Relaxed structures: P21/c La2SiO5(100) on Pnma GeSe(100)

2 cells of La2SiO5(100) on 6 of GeSe(100), with [010] along [010]; the film is strained by +0.9% and −2.2% in the plane and +0.9% along its normal. The learned potential PET-MAD placed the film on the substrate, for up to three pairs of terminations. DFT then relaxed up to 6 Å on each side of the interface, with the rest of the substrate held and the rest of the film rigid, and the same atoms of each slab alone.

The strained slab of P21/c La2SiO5(100) alone (48 La, 120 O and 24 Si atoms), relaxed in r2SCAN+rVV10:
192
Lattice="7.5709 0 0 0 13.7133 0 0 0 38.4" pbc="T T F"
O 2.488 1.282 6.934
O 7.115 4.712 6.938
O 2.487 8.139 6.934
O 7.115 11.569 6.937
O 5.003 0.009 7.05
O 4.603 3.436 7.046
O 5.002 6.867 7.048
La 7.362 6.984 7.05
O 4.603 10.293 7.048
La 7.363 0.127 7.05
La 2.243 3.554 7.051
La 2.242 10.41 7.052
Si 3.519 0.215 7.635
Si 6.085 3.642 7.635
Si 3.518 7.072 7.634
Si 6.085 10.499 7.635
O 7.115 2.341 7.704
O 2.492 5.768 7.706
O 7.115 9.197 7.705
O 2.491 12.625 7.706
O 0.033 0.084 9.314
O 3.746 0.502 9.272
O 2 3.51 9.315
O 5.856 3.926 9.273
O 0.032 6.941 9.313
O 3.747 7.359 9.271
O 2 10.367 9.315
O 5.856 10.783 9.273
La 0.069 2.397 10.182
La 1.963 5.827 10.18
La 0.069 9.254 10.182
La 1.963 12.683 10.181
La 3.914 2.664 10.446
La 5.688 6.092 10.44
La 3.914 9.521 10.446
La 5.688 12.949 10.44
O 5.758 1.478 11.316
O 3.843 4.913 11.311
O 5.758 8.335 11.316
O 3.843 11.769 11.311
O 1.886 1.187 11.416
O 0.15 4.612 11.412
O 1.886 8.043 11.416
O 0.15 11.469 11.413
O 3.447 2.59 12.909
O 6.155 6.007 12.906
O 3.447 9.446 12.909
O 6.155 12.864 12.906
Si 2.322 1.392 12.982
Si 7.279 4.818 12.977
Si 2.322 8.249 12.982
Si 7.279 11.675 12.977
O 3.187 0.147 13.587
O 6.418 3.561 13.573
O 3.187 7.004 13.587
O 6.418 10.418 13.573
La 5.524 1.295 13.778
La 4.08 4.735 13.777
La 5.524 8.152 13.778
La 4.08 11.591 13.777
O 1.073 1.618 13.961
O 0.951 5.09 13.952
O 1.073 8.474 13.961
O 0.951 11.947 13.952
O 4.747 2.907 15.563
O 4.866 6.292 15.574
O 4.747 9.764 15.563
O 4.866 13.149 15.574
La 0.292 3.227 15.747
La 1.744 6.643 15.749
La 0.292 10.084 15.747
La 1.744 13.499 15.749
O 2.632 4.374 15.937
O 2.632 11.231 15.937
O 6.973 0.964 15.952
O 6.973 7.821 15.952
Si 3.497 3.13 16.542
Si 6.112 6.563 16.547
Si 3.497 9.986 16.542
Si 6.112 13.42 16.547
O 2.374 1.931 16.617
O 7.237 5.374 16.615
O 2.374 8.788 16.617
O 7.237 12.231 16.615
O 3.916 3.337 18.115
O 5.701 6.746 18.124
O 3.916 10.194 18.115
O 5.701 13.603 18.124
O 0.096 3.043 18.201
O 1.937 6.48 18.208
O 0.096 9.899 18.201
O 1.937 13.336 18.208
La 1.97 1.852 19.095
La 0.068 5.276 19.096
La 1.97 8.708 19.095
La 0.068 12.133 19.096
La 5.752 2.142 19.305
La 3.849 5.569 19.308
La 5.752 8.998 19.305
La 3.849 12.426 19.308
O 3.882 0.941 20.193
O 5.724 4.379 20.198
O 3.882 7.798 20.193
O 5.724 11.236 20.198
O 0.122 0.673 20.277
O 1.905 4.083 20.286
O 0.122 7.53 20.277
O 1.905 10.94 20.286
O 6.155 2.047 21.783
O 3.447 5.486 21.786
O 6.155 8.904 21.783
O 3.447 12.343 21.786
Si 7.279 0.858 21.853
Si 2.322 4.288 21.859
Si 7.279 7.715 21.853
Si 2.322 11.145 21.859
O 6.418 6.458 22.449
O 6.418 13.314 22.449
O 3.187 3.044 22.463
O 3.187 9.9 22.463
La 4.08 0.774 22.653
La 5.524 4.192 22.654
La 4.08 7.631 22.653
La 5.524 11.048 22.654
O 0.951 1.13 22.829
O 1.073 4.514 22.837
O 0.951 7.987 22.829
O 1.073 11.371 22.837
O 4.747 5.804 24.439
O 4.747 12.661 24.439
O 4.866 2.332 24.451
O 4.866 9.189 24.451
La 1.744 2.683 24.625
La 0.292 6.124 24.623
La 1.744 9.539 24.625
La 0.292 12.98 24.623
O 2.632 0.414 24.813
O 6.973 3.861 24.828
O 2.632 7.271 24.813
O 6.973 10.717 24.828
Si 6.112 2.603 25.423
Si 3.497 6.026 25.418
Si 6.112 9.46 25.423
Si 3.497 12.883 25.418
O 7.237 1.414 25.491
O 2.374 4.828 25.494
O 7.237 8.271 25.491
O 2.374 11.684 25.494
O 5.67 2.807 26.982
O 3.936 6.233 26.977
O 5.67 9.663 26.982
O 3.936 13.09 26.977
O 1.971 2.505 27.078
O 0.066 5.943 27.073
O 1.971 9.362 27.078
O 0.066 12.799 27.073
La 0.136 1.325 27.962
La 1.9 4.755 27.955
La 0.136 8.182 27.962
La 1.9 11.612 27.955
La 3.861 1.595 28.214
La 5.746 5.023 28.213
La 3.861 8.452 28.214
La 5.746 11.88 28.213
O 2.082 0.064 29.11
O 5.793 0.486 29.105
O 7.533 3.498 29.11
O 3.814 3.918 29.101
O 2.082 6.921 29.11
O 5.793 7.342 29.105
O 7.533 10.355 29.11
O 3.814 10.774 29.101
Si 2.31 0.344 30.748
O 3.321 1.653 30.682
Si 7.3 3.772 30.747
O 6.283 5.077 30.684
Si 2.31 7.2 30.748
O 3.321 8.51 30.682
Si 7.3 10.629 30.747
O 6.283 11.934 30.684
O 0.824 0.55 31.32
O 1.212 3.983 31.326
O 0.824 7.406 31.32
O 1.212 10.839 31.326
La 6.036 0.424 31.371
O 6.284 2.685 31.427
La 3.571 3.857 31.368
O 3.332 6.12 31.433
La 6.036 7.281 31.371
O 6.284 9.542 31.427
La 3.571 10.714 31.368
O 3.332 12.977 31.433
